Relaxed structures from a DFT study of the reaction N-Hf(NEtMe)3* + N2H4 → N-Hf(NEtMe)2(NHNH2)* + HNEtMe (co-reactant's ligand exchange; following N-H* + Hf(NEtMe)4 → N-Hf(NEtMe)3* + HNEtMe; the grafted Hf is bonded to one NH and one NH2 of the surface) on β-Si3N4(0001) with 6.0 NH2 and 6.0 NH per nm²

They can include metastable forms and reference structures, such as a clean host or a free molecule. Learned potentials proposed many of the starting structures, and made any amorphous part.

A slab (C9H68HfN72Si45), relaxed in r2SCAN+rVV10 with the first 60 atoms held:
195
Lattice="13.1581 0 0 -6.5791 11.3953 0 0 0 27.5" pbc="T T F"
H 10.907 0.976 6
H 6.859 1.361 6
H 1.971 1.461 6
H 4.328 4.775 6
H 0.28 5.159 6
H 8.55 5.26 6
H -2.251 8.573 6
H 6.859 8.958 6
H 1.971 9.058 6
H 4.546 1.866 6.36
H -0.657 2.727 6.36
H 9.269 3.005 6.359
H -2.033 5.664 6.36
H 5.922 6.525 6.36
H 2.689 6.803 6.359
H 4.546 9.463 6.36
H -0.657 10.323 6.36
H -3.89 10.602 6.359
N 8.772 0 7.197
Si 10.487 0.212 7.197
Si 7.731 1.379 7.197
Si 1.52 2.207 7.197
N -0.203 2.392 7.197
N 4.609 2.426 7.197
N 8.752 2.779 7.197
N 2.193 3.798 7.197
Si 3.908 4.011 7.197
Si 1.152 5.177 7.197
Si 8.099 6.006 7.197
N -1.97 6.225 7.197
N 6.376 6.191 7.197
N 2.173 6.577 7.197
N -4.386 7.597 7.197
Si -2.672 7.809 7.197
Si 7.731 8.975 7.197
Si 1.52 9.804 7.197
N -0.203 9.989 7.197
N 4.609 10.023 7.197
N -4.406 10.375 7.197
N 4.386 0 8.649
N 10.985 1.02 8.649
N 1.97 1.372 8.649
N 6.783 1.406 8.649
Si 5.059 1.591 8.649
Si -1.152 2.42 8.649
Si 9.251 3.586 8.649
N -2.193 3.799 8.649
N 4.406 4.818 8.649
N 0.203 5.205 8.649
N 8.549 5.171 8.649
Si -1.52 5.389 8.649
Si 5.427 6.218 8.649
Si 2.672 7.384 8.649
N 4.386 7.597 8.649
N -2.173 8.617 8.649
N 1.97 8.969 8.649
N 6.782 9.003 8.649
Si 5.059 9.188 8.649
Si -1.152 10.017 8.649
Si -3.908 11.183 8.649
Si 10.488 0.2 10.094
Si 7.736 1.386 10.097
Si 1.504 2.207 10.104
N -0.222 2.39 10.1
N 4.608 2.411 10.09
N 8.763 2.789 10.098
N 2.189 3.798 10.128
Si 3.909 3.997 10.099
Si 1.16 5.191 10.104
Si 8.086 6.01 10.1
N -1.961 6.213 10.095
N 6.359 6.186 10.096
N 2.18 6.593 10.099
N -4.384 7.598 10.124
Si -2.664 7.798 10.102
Si 7.742 8.988 10.098
Si 1.505 9.801 10.109
N -0.22 9.986 10.099
N 4.619 10.012 10.091
N -4.398 10.391 10.095
N 2.192 11.393 10.122
N 6.785 1.417 11.538
Si 9.253 3.611 11.548
N 6.799 9.006 11.549
Si 5.083 9.173 11.541
N 10.978 1.01 11.552
N 1.942 1.375 11.561
Si 5.067 1.584 11.55
Si -1.165 2.409 11.562
N -2.188 3.804 11.649
N 4.4 4.797 11.556
N 0.218 5.218 11.56
N 8.544 5.186 11.553
Si -1.499 5.39 11.556
Si 5.408 6.198 11.555
Si 2.66 7.406 11.567
N -2.17 8.597 11.558
N 1.953 8.98 11.567
Si -1.159 10 11.567
Si -3.914 11.199 11.559
N 4.384 7.592 11.652
N -2.194 11.39 11.653
N 4.549 2.448 12.929
N 8.735 2.743 12.921
N 6.416 6.201 12.937
N -2.013 6.255 12.939
N 4.583 10.049 12.915
N -4.413 10.324 12.937
Si 10.446 0.194 12.976
Si 7.699 1.386 13.005
Si 1.52 2.2 13.03
N -0.185 2.387 12.965
Si 3.881 4.017 13.017
Si 1.138 5.169 13.029
Si 8.11 6.012 13.012
N 2.161 6.539 12.956
Si -2.683 7.826 13.023
Si 7.72 8.96 13.018
N -0.161 9.99 12.959
N 8.746 0.026 13.122
Si 1.54 9.803 13.054
N 2.174 3.794 13.181
N 8.772 7.594 13.176
H 4.147 1.813 13.617
H 2.911 6.495 13.644
H 6.083 6.885 13.615
H 4.184 9.412 13.603
H -3.663 10.285 13.627
H -0.499 10.666 13.644
H -0.516 3.063 13.652
H -2.353 5.614 13.651
H 9.14 3.111 13.771
N 6.733 1.328 14.418
N 2.092 1.376 14.436
N 4.316 4.915 14.422
N 0.136 5.094 14.441
N -2.26 8.724 14.433
N 6.742 8.864 14.427
N 8.613 5.172 14.456
N 2.159 9.198 14.527
H 1.785 0.427 14.59
N 10.859 0.738 14.599
H 6.04 2.049 14.552
H 5.286 5.146 14.572
H -0.461 5.892 14.61
H -1.289 8.948 14.586
H 11.863 0.793 14.748
H 2.005 8.214 14.714
H 6.053 9.559 14.674
H 10.483 1.657 14.807
H 8.016 4.41 14.752
H 8.752 5.798 15.239
H 7.216 8.517 15.249
H 7.292 1.162 15.253
H 2.069 1.918 15.288
H 3.855 4.649 15.28
H 0.654 4.861 15.279
H -2.721 8.448 15.288
H 4.759 7.538 15.525
Hf 2.867 10.444 16.082
H 0.285 8.651 16.15
H 10.187 2.17 16.551
H 8.601 2.925 16.649
C 4.581 7.482 16.6
H 3.504 7.448 16.768
N 8.611 0.826 16.864
N 4.712 9.955 16.85
H 5.018 6.55 16.969
H 6.562 10.989 16.976
H 11.701 0.611 17.145
C 9.232 2.122 17.079
C 0.578 8.574 17.198
H 6.3 8.635 17.174
H 0.153 11.319 17.201
H 6.72 1.689 17.288
C 5.205 8.67 17.311
H 0.645 7.503 17.442
N 1.818 9.282 17.424
C 5.536 11.023 17.382
C 7.311 0.789 17.527
H -0.244 8.986 17.811
H 5.053 8.576 18.401
C 9.51 2.466 18.544
H 5.622 10.965 18.479
H 7.388 0.741 18.62
H 10.069 3.402 18.614
C 2.13 9.38 18.843
H 10.101 1.674 19.011
H 3.04 9.98 18.957
H 8.591 2.585 19.117
H 3.084 7.436 19.063
H 1.329 9.931 19.365
H 1.399 7.465 19.594
C 2.325 8.042 19.559
H 2.643 8.214 20.589

A slab (C9H68HfN72Si45), relaxed in r2SCAN+rVV10 with the first 60 atoms held:
195
Lattice="13.1581 0 0 -6.5791 11.3953 0 0 0 27.5" pbc="T T F"
H 10.907 0.976 6
H 6.859 1.361 6
H 1.971 1.461 6
H 4.328 4.775 6
H 0.28 5.159 6
H 8.55 5.26 6
H -2.251 8.573 6
H 6.859 8.958 6
H 1.971 9.058 6
H 4.546 1.866 6.36
H -0.657 2.727 6.36
H 9.269 3.005 6.359
H -2.033 5.664 6.36
H 5.922 6.525 6.36
H 2.689 6.803 6.359
H 4.546 9.463 6.36
H -0.657 10.323 6.36
H -3.89 10.602 6.359
N 8.772 0 7.197
Si 10.487 0.212 7.197
Si 7.731 1.379 7.197
Si 1.52 2.207 7.197
N -0.203 2.392 7.197
N 4.609 2.426 7.197
N 8.752 2.779 7.197
N 2.193 3.798 7.197
Si 3.908 4.011 7.197
Si 1.152 5.177 7.197
Si 8.099 6.006 7.197
N -1.97 6.225 7.197
N 6.376 6.191 7.197
N 2.173 6.577 7.197
N -4.386 7.597 7.197
Si -2.672 7.809 7.197
Si 7.731 8.975 7.197
Si 1.52 9.804 7.197
N -0.203 9.989 7.197
N 4.609 10.023 7.197
N -4.406 10.375 7.197
N 4.386 0 8.649
N 10.985 1.02 8.649
N 1.97 1.372 8.649
N 6.783 1.406 8.649
Si 5.059 1.591 8.649
Si -1.152 2.42 8.649
Si 9.251 3.586 8.649
N -2.193 3.799 8.649
N 4.406 4.818 8.649
N 0.203 5.205 8.649
N 8.549 5.171 8.649
Si -1.52 5.389 8.649
Si 5.427 6.218 8.649
Si 2.672 7.384 8.649
N 4.386 7.597 8.649
N -2.173 8.617 8.649
N 1.97 8.969 8.649
N 6.782 9.003 8.649
Si 5.059 9.188 8.649
Si -1.152 10.017 8.649
Si -3.908 11.183 8.649
Si 10.489 0.199 10.091
Si 7.736 1.387 10.097
Si 1.505 2.207 10.103
N -0.22 2.393 10.098
N 4.609 2.411 10.091
N 8.762 2.789 10.099
N 2.19 3.798 10.128
Si 3.909 3.997 10.1
Si 1.159 5.191 10.104
Si 8.085 6.01 10.1
N -1.961 6.213 10.095
N 6.359 6.186 10.096
N 2.179 6.595 10.101
N -4.384 7.598 10.124
Si -2.664 7.798 10.102
Si 7.742 8.987 10.099
Si 1.505 9.801 10.11
N -0.22 9.985 10.099
N 4.619 10.011 10.091
N -4.399 10.391 10.095
N 2.192 11.394 10.124
N 10.981 1.013 11.543
N 6.785 1.412 11.539
Si 5.066 1.581 11.55
Si 9.25 3.611 11.55
N 6.798 9.005 11.55
Si 5.082 9.172 11.541
N 1.942 1.375 11.561
Si -1.164 2.413 11.558
N -2.19 3.805 11.649
N 4.401 4.796 11.556
N 0.217 5.218 11.56
N 8.542 5.186 11.554
Si -1.5 5.391 11.556
Si 5.408 6.198 11.555
Si 2.659 7.409 11.569
N -2.171 8.596 11.558
N 1.957 8.985 11.57
Si -1.159 9.999 11.566
Si -3.916 11.197 11.56
N 4.383 7.593 11.653
N -2.196 11.388 11.653
N 4.544 2.444 12.928
N 8.73 2.744 12.924
N 6.414 6.199 12.938
N -2.014 6.254 12.939
N 4.585 10.051 12.914
N -4.417 10.322 12.94
Si 10.457 0.201 12.966
Si 7.701 1.382 13.006
Si 1.52 2.203 13.028
N -0.183 2.393 12.96
Si 3.882 4.017 13.017
Si 1.139 5.172 13.029
Si 8.108 6.011 13.014
N 2.156 6.545 12.957
Si -2.685 7.825 13.022
Si 7.716 8.958 13.021
N -0.158 9.993 12.955
N 8.759 0.03 13.137
Si 1.542 9.806 13.06
N 2.175 3.797 13.18
N 8.77 7.593 13.177
H 4.126 1.81 13.609
H -0.513 3.072 13.646
H 6.08 6.882 13.617
H 4.182 9.419 13.605
H -3.665 10.282 13.627
H -0.499 10.663 13.646
H -2.353 5.613 13.651
H 2.894 6.52 13.659
H 9.132 3.113 13.774
N 6.726 1.307 14.415
N 2.089 1.378 14.434
N 4.32 4.907 14.424
N 0.138 5.094 14.443
N -2.259 8.724 14.43
N 6.736 8.853 14.43
H 6.004 2.009 14.505
N 8.607 5.171 14.458
N 2.151 9.237 14.546
H 1.787 0.427 14.585
N 10.892 0.773 14.569
H 5.29 5.139 14.574
H -0.458 5.893 14.611
H -1.284 8.936 14.578
H 11.9 0.822 14.7
H 6.039 9.539 14.682
H 10.528 1.698 14.769
H 8.005 4.415 14.761
H 1.96 8.273 14.796
H 8.76 5.797 15.239
H 7.21 8.502 15.249
H 7.301 1.248 15.255
H 2.064 1.917 15.288
H 3.862 4.634 15.282
H 0.663 4.87 15.279
H -2.717 8.448 15.287
H 4.563 7.532 15.479
Hf 2.875 10.583 16.032
H 0.128 9.169 16.162
H 6.567 2.761 16.569
H 9.269 3.155 16.556
C 4.356 7.505 16.551
H 10.664 2.091 16.68
H 3.276 7.557 16.696
N 8.808 1.071 16.813
N 4.685 9.969 16.794
H 4.71 6.548 16.941
H 6.641 10.781 16.913
C 9.646 2.238 17.038
H 11.91 0.568 17.06
H 6.148 8.518 17.141
C 0.441 8.986 17.19
C 5.059 8.644 17.264
C 5.625 10.943 17.313
H 6.936 0.354 17.406
H 0.412 7.897 17.352
N 1.751 9.557 17.421
C 6.844 2.494 17.591
C 7.615 1.171 17.662
H -0.317 9.428 17.859
H 7.417 3.323 18.01
H 9.732 2.464 18.113
H 5.925 2.406 18.174
H 4.886 8.569 18.352
H 5.701 10.893 18.411
H 7.898 1.022 18.718
C 2.084 9.581 18.837
H 2.865 7.555 18.989
H 3.045 10.094 18.958
H 1.34 10.182 19.387
H 1.189 7.714 19.523
C 2.161 8.208 19.507
H 2.491 8.315 20.542

A slab (C9H68HfN72Si45), relaxed in r2SCAN+rVV10 with the first 60 atoms held:
195
Lattice="13.1581 0 0 -6.5791 11.3953 0 0 0 27.5" pbc="T T F"
H 10.907 0.976 6
H 6.859 1.361 6
H 1.971 1.461 6
H 4.328 4.775 6
H 0.28 5.159 6
H 8.55 5.26 6
H -2.251 8.573 6
H 6.859 8.958 6
H 1.971 9.058 6
H 4.546 1.866 6.36
H -0.657 2.727 6.36
H 9.268 3.005 6.359
H -2.033 5.664 6.36
H 5.922 6.525 6.36
H 2.69 6.803 6.359
H 4.546 9.463 6.36
H -0.657 10.323 6.36
H -3.89 10.602 6.359
N 8.772 0 7.197
Si 10.487 0.212 7.197
Si 7.731 1.378 7.197
Si 1.52 2.207 7.197
N -0.203 2.392 7.197
N 4.609 2.426 7.197
N 8.752 2.779 7.197
N 2.193 3.798 7.197
Si 3.908 4.011 7.197
Si 1.152 5.177 7.197
Si 8.099 6.006 7.197
N -1.97 6.225 7.197
N 6.376 6.19 7.197
N 2.173 6.577 7.197
N -4.386 7.597 7.197
Si -2.672 7.809 7.197
Si 7.731 8.975 7.197
Si 1.52 9.804 7.197
N -0.203 9.989 7.197
N 4.609 10.023 7.197
N -4.406 10.375 7.197
N 4.386 0 8.649
N 10.985 1.02 8.649
N 1.97 1.372 8.649
N 6.782 1.406 8.649
Si 5.059 1.591 8.649
Si -1.152 2.42 8.649
Si 9.251 3.586 8.649
N -2.193 3.798 8.649
N 4.406 4.818 8.649
N 0.203 5.205 8.649
N 8.549 5.171 8.649
Si -1.52 5.39 8.649
Si 5.427 6.218 8.649
Si 2.672 7.384 8.649
N 4.386 7.597 8.649
N -2.173 8.617 8.649
N 1.97 8.969 8.649
N 6.782 9.003 8.649
Si 5.059 9.188 8.649
Si -1.152 10.017 8.649
Si -3.908 11.183 8.649
Si 10.491 0.197 10.099
Si 7.741 1.388 10.1
Si 1.509 2.213 10.095
N -0.217 2.389 10.092
N 4.612 2.412 10.097
N 8.756 2.795 10.096
N 2.191 3.801 10.123
Si 3.911 4.003 10.098
Si 1.156 5.193 10.108
Si 8.086 6.011 10.1
N -1.961 6.21 10.099
N 6.362 6.198 10.093
N 2.18 6.594 10.1
N -4.386 7.601 10.129
Si -2.665 7.795 10.102
Si 7.736 8.989 10.105
Si 1.507 9.803 10.103
N -0.218 9.986 10.095
N 4.618 10.009 10.096
N -4.401 10.393 10.1
N 2.193 11.393 10.123
N 10.978 1.005 11.549
Si 5.077 1.574 11.544
Si -1.173 2.404 11.543
N 4.411 4.812 11.54
N 1.969 1.386 11.552
N 6.797 1.403 11.553
Si 9.244 3.61 11.555
N 0.219 5.217 11.564
N 8.536 5.185 11.556
Si -1.498 5.388 11.565
Si 5.417 6.215 11.554
Si 2.661 7.401 11.568
N -2.17 8.598 11.557
N 1.952 8.978 11.56
N 6.797 9.025 11.563
Si 5.075 9.188 11.562
Si -1.162 9.998 11.553
Si -3.911 11.2 11.562
N -2.192 11.385 11.646
N -2.194 3.8 11.653
N 4.383 7.601 11.658
N -0.16 2.393 12.916
N 4.577 2.454 12.915
N 8.738 2.74 12.937
N 6.426 6.226 12.933
N -0.157 10.009 12.937
N 4.57 10.062 12.942
Si 10.477 0.236 13.021
Si 7.728 1.365 13.012
Si 1.533 2.253 12.979
Si 3.929 4.032 13.006
Si 8.12 6.023 13.018
N -2.006 6.253 12.952
N 2.149 6.542 12.958
Si -2.675 7.827 13.025
Si 7.723 8.979 13.032
Si 1.538 9.805 13.026
N -4.422 10.362 12.965
N 2.224 3.817 13.134
Si 1.134 5.165 13.052
N 8.768 0.001 13.177
N -4.382 7.615 13.182
H 9.5 2.685 13.614
H -0.525 3.047 13.607
H -2.432 5.625 13.633
H 2.898 6.508 13.648
H 6.075 6.887 13.625
H 4.168 9.431 13.634
H -3.67 10.311 13.652
H -0.548 10.614 13.653
H 4.728 1.931 13.767
N 10.866 1.149 14.423
N 4.381 4.871 14.424
N 8.685 5.196 14.429
N -2.239 8.736 14.434
N 6.726 8.896 14.441
N 2.093 8.989 14.441
N 6.747 1.358 14.456
N 0.265 4.943 14.507
N 1.821 1.628 14.598
H 8.386 4.241 14.565
H 5.352 5.102 14.567
H -0.527 5.56 14.638
H 1.777 8.046 14.615
H -1.248 8.849 14.602
H 6.066 9.644 14.598
H 1.375 0.726 14.744
H 11.805 1.396 14.703
H 2.805 1.504 14.81
H 6.411 2.263 14.761
H 7.209 0.905 15.234
H 10.298 0.937 15.23
H 3.924 4.511 15.259
H 8.622 5.73 15.284
H -2.692 8.386 15.267
H 7.217 8.653 15.29
H 2.115 9.539 15.288
Hf 0.962 3.713 16.069
H 3.157 6.398 16.181
H -0.028 6.833 16.247
H -2.308 5.928 16.36
H 11.07 3.389 16.541
H 4.491 2.358 16.694
H 0.97 0.609 16.766
N -0.333 2.24 16.756
H 12.428 0.178 16.851
H 2.901 1.612 16.948
N 2.873 3.731 16.926
H 10.806 1.747 17.138
C 0.019 0.906 17.215
C 3.524 2.467 17.221
C 11.485 2.613 17.186
C -1.898 6.433 17.239
C -0.369 6.418 17.2
H 4.704 4.696 17.256
C 3.192 6.215 17.257
H -2.281 7.458 17.265
N 0.196 5.094 17.385
C 3.645 4.796 17.561
H 2.208 6.418 17.672
H 3.906 6.921 17.689
H 0.012 7.094 17.984
H -2.273 5.918 18.126
H -1.71 2.987 18.218
H 3.74 2.369 18.295
C 0.145 0.762 18.731
H 3.649 4.643 18.653
C 0.292 4.767 18.797
H 0.611 3.732 18.934
H -6.199 11.125 19.001
H 0.942 1.404 19.112
H 12.376 1.036 19.238
H -0.664 4.887 19.326
H 1.026 5.41 19.311

A slab (C9H68HfN72Si45), relaxed in r2SCAN+rVV10 with the first 60 atoms held:
195
Lattice="13.1581 0 0 -6.5791 11.3953 0 0 0 27.5" pbc="T T F"
H 10.907 0.976 6
H 6.859 1.361 6
H 1.971 1.461 6
H 4.328 4.775 6
H 0.28 5.159 6
H 8.55 5.26 6
H -2.251 8.573 6
H 6.859 8.958 6
H 1.971 9.058 6
H 4.546 1.866 6.36
H -0.657 2.727 6.36
H 9.269 3.005 6.359
H -2.033 5.664 6.36
H 5.922 6.525 6.36
H 2.689 6.803 6.359
H 4.546 9.463 6.36
H -0.657 10.323 6.36
H -3.89 10.602 6.359
N 8.772 0 7.197
Si 10.487 0.212 7.197
Si 7.731 1.379 7.197
Si 1.52 2.207 7.197
N -0.203 2.392 7.197
N 4.609 2.426 7.197
N 8.752 2.779 7.197
N 2.193 3.798 7.197
Si 3.908 4.011 7.197
Si 1.152 5.177 7.197
Si 8.099 6.006 7.197
N -1.97 6.225 7.197
N 6.376 6.191 7.197
N 2.173 6.577 7.197
N -4.386 7.597 7.197
Si -2.672 7.809 7.197
Si 7.731 8.975 7.197
Si 1.52 9.804 7.197
N -0.203 9.989 7.197
N 4.609 10.023 7.197
N -4.406 10.375 7.197
N 4.386 0 8.649
N 10.985 1.02 8.649
N 1.97 1.372 8.649
N 6.783 1.406 8.649
Si 5.059 1.591 8.649
Si -1.152 2.42 8.649
Si 9.251 3.586 8.649
N -2.193 3.799 8.649
N 4.406 4.818 8.649
N 0.203 5.205 8.649
N 8.549 5.171 8.649
Si -1.52 5.389 8.649
Si 5.427 6.218 8.649
Si 2.672 7.384 8.649
N 4.386 7.597 8.649
N -2.173 8.617 8.649
N 1.97 8.969 8.649
N 6.782 9.003 8.649
Si 5.059 9.188 8.649
Si -1.152 10.017 8.649
Si -3.908 11.183 8.649
Si 10.488 0.2 10.093
Si 7.735 1.387 10.098
Si 1.505 2.206 10.104
N -0.221 2.39 10.099
N 4.609 2.41 10.091
N 8.762 2.789 10.098
N 2.19 3.797 10.128
Si 3.909 3.997 10.1
Si 1.16 5.191 10.104
Si 8.086 6.01 10.1
N -1.96 6.213 10.094
N 6.359 6.186 10.096
N 2.18 6.593 10.099
N -4.384 7.598 10.123
Si -2.664 7.799 10.102
Si 7.742 8.987 10.099
Si 1.504 9.801 10.107
N -0.221 9.986 10.099
N 4.62 10.012 10.09
N -4.399 10.391 10.095
N 2.191 11.394 10.123
N 10.976 1.013 11.548
N 6.785 1.416 11.541
Si 9.253 3.611 11.548
N 6.8 9.005 11.55
Si 5.083 9.174 11.54
N 1.942 1.375 11.562
Si 5.066 1.583 11.552
Si -1.165 2.41 11.561
N -2.188 3.805 11.647
N 4.401 4.797 11.556
N 0.218 5.219 11.559
N 8.544 5.187 11.554
Si -1.5 5.391 11.555
Si 5.409 6.198 11.555
Si 2.661 7.406 11.565
N -2.171 8.597 11.558
N 1.955 8.98 11.563
Si -1.159 9.999 11.567
Si -3.915 11.198 11.56
N 4.385 7.593 11.651
N -2.195 11.389 11.654
N 4.547 2.447 12.93
N 8.736 2.743 12.922
N 6.416 6.2 12.937
N -2.013 6.255 12.938
N 4.586 10.054 12.911
N -4.416 10.323 12.94
Si 10.448 0.197 12.972
Si 7.698 1.388 13.01
Si 1.52 2.201 13.03
N -0.185 2.389 12.963
Si 3.881 4.018 13.017
Si 1.138 5.17 13.028
Si 8.111 6.013 13.013
N 2.164 6.538 12.955
Si -2.682 7.826 13.024
Si 7.717 8.959 13.022
Si 1.543 9.802 13.049
N -0.158 9.988 12.956
N 8.747 0.028 13.135
N 2.174 3.795 13.181
N -4.386 7.595 13.178
H 4.141 1.813 13.617
H 2.919 6.485 13.638
H 6.082 6.884 13.616
H 4.189 9.421 13.604
H -3.665 10.285 13.629
H -0.516 3.065 13.651
H -2.351 5.615 13.651
H -0.502 10.649 13.652
H 9.135 3.117 13.772
N 6.734 1.337 14.425
N 2.091 1.376 14.436
N 4.315 4.918 14.421
N 0.136 5.096 14.441
N -2.252 8.718 14.436
N 6.735 8.853 14.43
H 6.03 2.05 14.543
N 8.614 5.172 14.457
N 2.18 9.199 14.511
H 1.785 0.425 14.583
N 10.865 0.749 14.588
H 5.285 5.148 14.572
H -0.463 5.894 14.604
H -1.276 8.913 14.606
H 11.87 0.794 14.738
H 2.068 8.207 14.684
H 6.041 9.541 14.684
H 10.499 1.674 14.79
H 8.015 4.414 14.758
H 8.761 5.799 15.237
H 7.206 8.497 15.249
H 7.293 1.201 15.264
H 2.054 1.914 15.291
H 3.855 4.647 15.279
H 0.659 4.877 15.28
H -2.729 8.453 15.286
H 4.602 7.519 15.58
H 0.684 8.055 16.119
Hf 2.841 10.489 16.051
H 10.302 2.15 16.564
H 8.76 2.988 16.677
C 4.458 7.492 16.662
N 4.68 9.97 16.826
N 8.658 0.889 16.879
H 3.385 7.482 16.867
H 6.573 10.931 16.913
H 4.889 6.561 17.038
H -1.043 9.565 17.04
H 11.756 0.614 17.082
C 9.349 2.15 17.098
C 0.731 8.32 17.178
H 6.22 8.603 17.175
H 6.748 0.082 17.25
H 6.814 1.851 17.309
C 5.128 8.681 17.324
C 5.553 11.014 17.329
N 1.75 9.334 17.366
H -1.366 7.885 17.498
C 7.364 0.926 17.554
C -0.674 8.722 17.629
H 1.02 7.403 17.726
H 4.986 8.628 18.418
H 5.65 10.97 18.425
H 7.453 0.891 18.647
C 9.659 2.469 18.561
H 10.265 3.376 18.63
H -0.701 9.009 18.682
C 2.076 9.493 18.773
H 2.891 10.211 18.9
H 10.216 1.647 19.018
H 8.754 2.631 19.147
H 2.4 8.537 19.217
H 1.231 9.859 19.371

A slab (C9H72HfN74Si45), relaxed in r2SCAN+rVV10 with the first 60 atoms held:
201
Lattice="13.1581 0 0 -6.5791 11.3953 0 0 0 27.5" pbc="T T F"
H 10.907 0.976 6
H 6.859 1.361 6
H 1.971 1.461 6
H 4.328 4.775 6
H 0.28 5.159 6
H 8.55 5.26 6
H -2.251 8.573 6
H 6.859 8.958 6
H 1.971 9.058 6
H 4.546 1.866 6.36
H -0.657 2.727 6.36
H 9.269 3.005 6.359
H -2.033 5.664 6.36
H 5.922 6.525 6.36
H 2.689 6.803 6.359
H 4.546 9.463 6.36
H -0.657 10.323 6.36
H -3.89 10.602 6.359
N 8.772 0 7.197
Si 10.487 0.212 7.197
Si 7.731 1.379 7.197
Si 1.52 2.207 7.197
N -0.203 2.392 7.197
N 4.609 2.426 7.197
N 8.752 2.779 7.197
N 2.193 3.798 7.197
Si 3.908 4.011 7.197
Si 1.152 5.177 7.197
Si 8.099 6.006 7.197
N -1.97 6.225 7.197
N 6.376 6.191 7.197
N 2.173 6.577 7.197
N -4.386 7.597 7.197
Si -2.672 7.809 7.197
Si 7.731 8.975 7.197
Si 1.52 9.804 7.197
N -0.203 9.989 7.197
N 4.609 10.023 7.197
N -4.406 10.375 7.197
N 4.386 0 8.649
N 10.985 1.02 8.649
N 1.97 1.372 8.649
N 6.783 1.406 8.649
Si 5.059 1.591 8.649
Si -1.152 2.42 8.649
Si 9.251 3.586 8.649
N -2.193 3.799 8.649
N 4.406 4.818 8.649
N 0.203 5.205 8.649
N 8.549 5.171 8.649
Si -1.52 5.389 8.649
Si 5.427 6.218 8.649
Si 2.672 7.384 8.649
N 4.386 7.597 8.649
N -2.173 8.617 8.649
N 1.97 8.969 8.649
N 6.782 9.003 8.649
Si 5.059 9.188 8.649
Si -1.152 10.017 8.649
Si -3.908 11.183 8.649
Si 10.491 0.2 10.1
Si 7.74 1.386 10.099
Si 1.506 2.206 10.103
N -0.218 2.392 10.095
N 4.616 2.413 10.095
N 8.76 2.79 10.092
N 2.194 3.798 10.132
Si 3.914 3.997 10.1
Si 1.16 5.188 10.1
Si 8.085 6.006 10.102
N -1.965 6.21 10.094
N 6.359 6.193 10.097
N 2.183 6.59 10.094
N -4.387 7.598 10.133
Si -2.664 7.798 10.102
Si 7.738 8.988 10.099
Si 1.506 9.8 10.112
N -0.219 9.985 10.095
N 4.617 10.008 10.096
N -4.398 10.388 10.094
N 2.194 11.391 10.126
N 6.796 1.418 11.548
N 10.99 1.003 11.55
N 1.953 1.371 11.556
Si 5.081 1.584 11.554
Si -1.164 2.407 11.556
Si 9.242 3.598 11.556
N 10.962 3.795 11.648
N 4.411 4.8 11.559
N 0.212 5.214 11.55
N 8.528 5.173 11.556
Si -1.508 5.38 11.553
Si 5.414 6.207 11.556
Si 2.661 7.404 11.555
N -2.167 8.597 11.557
N 1.943 8.97 11.573
N 6.793 9.017 11.557
Si 5.071 9.189 11.559
Si -1.156 10.002 11.561
Si -3.903 11.198 11.552
N -2.188 11.393 11.645
N 4.384 7.599 11.666
N -0.159 2.411 12.938
N 4.574 2.449 12.939
N 8.735 2.732 12.936
N -2.019 6.244 12.934
N 6.422 6.218 12.941
N 2.189 6.493 12.929
N -0.161 10.016 12.948
N 4.561 10.059 12.947
N -4.387 10.314 12.933
Si 10.461 0.242 13.014
Si 7.717 1.359 13.016
Si 1.535 2.196 13.022
Si 3.894 4.009 13.011
Si 1.135 5.143 13.013
Si 8.119 5.998 13.023
Si -2.677 7.817 13.018
Si 7.743 8.954 13.001
Si 1.535 9.797 13.07
N 8.767 0 13.16
N 2.192 3.787 13.18
N 8.774 7.588 13.183
H 4.185 1.814 13.635
H 9.487 2.69 13.623
H -0.501 3.081 13.626
H -2.418 5.609 13.624
H 2.981 6.373 13.556
H 6.084 6.889 13.627
H 4.061 9.435 13.581
H -3.623 10.257 13.607
H -0.506 10.697 13.625
H 1.922 7.963 14.278
N 10.873 1.158 14.416
N 6.744 1.258 14.427
N 2.096 1.369 14.431
N 4.345 4.909 14.436
N 0.133 5.079 14.415
N 8.669 5.174 14.435
N -2.24 8.719 14.421
N 6.737 8.964 14.427
H 6.131 9.779 14.416
H 5.343 5.054 14.537
H -1.26 8.949 14.519
N 2.05 8.962 14.472
H 1.804 0.411 14.557
H 11.84 1.367 14.612
H 8.366 4.225 14.594
H -0.507 5.849 14.553
H 6.116 2.004 14.682
H 7.2 0.83 15.223
H 3.984 6.923 15.25
H 4.877 8.272 15.221
H 10.356 0.926 15.253
H 2.01 1.896 15.289
H 3.973 4.5 15.286
H 0.642 4.886 15.267
H 8.673 5.719 15.285
H -2.625 8.374 15.29
H 7.306 8.984 15.268
N 4.26 7.721 15.828
H 5.243 10.63 15.99
H -0.89 11.08 16.316
H 2.387 6.114 16.425
H -0.41 9.379 16.359
Hf 2.402 9.181 16.529
H 6.014 7.065 16.568
N 5.054 7.153 16.893
C -0.334 10.329 16.897
H 7.379 1.377 17.147
C 5.23 10.602 17.081
N 1.067 10.677 17.077
H 0.899 5.682 17.263
H 11.967 0.243 17.425
C 1.84 6.241 17.36
H 6.114 10.026 17.406
N 1.616 7.645 17.642
H 5.049 7.854 17.629
N 3.978 10.069 17.557
C 7.827 0.56 17.741
H 8.901 0.763 17.784
H -0.864 10.188 17.85
H -1.091 7.617 18.039
H 2.431 5.756 18.152
H -0.521 6.158 18.859
C -0.524 7.248 18.897
C 0.888 7.834 18.889
C 3.832 10.204 18.999
H 6.151 0.572 19.14
C 7.239 0.654 19.15
H 0.819 8.907 19.084
H 2.788 10.011 19.263
H 4.035 11.246 19.3
H 7.49 1.619 19.597
H 5.771 9.39 19.591
H 1.458 7.395 19.727
H 4.432 8.225 19.652
H -1.048 7.544 19.809
C 4.712 9.267 19.827
H 1.053 11.264 19.798
H 4.59 9.468 20.894
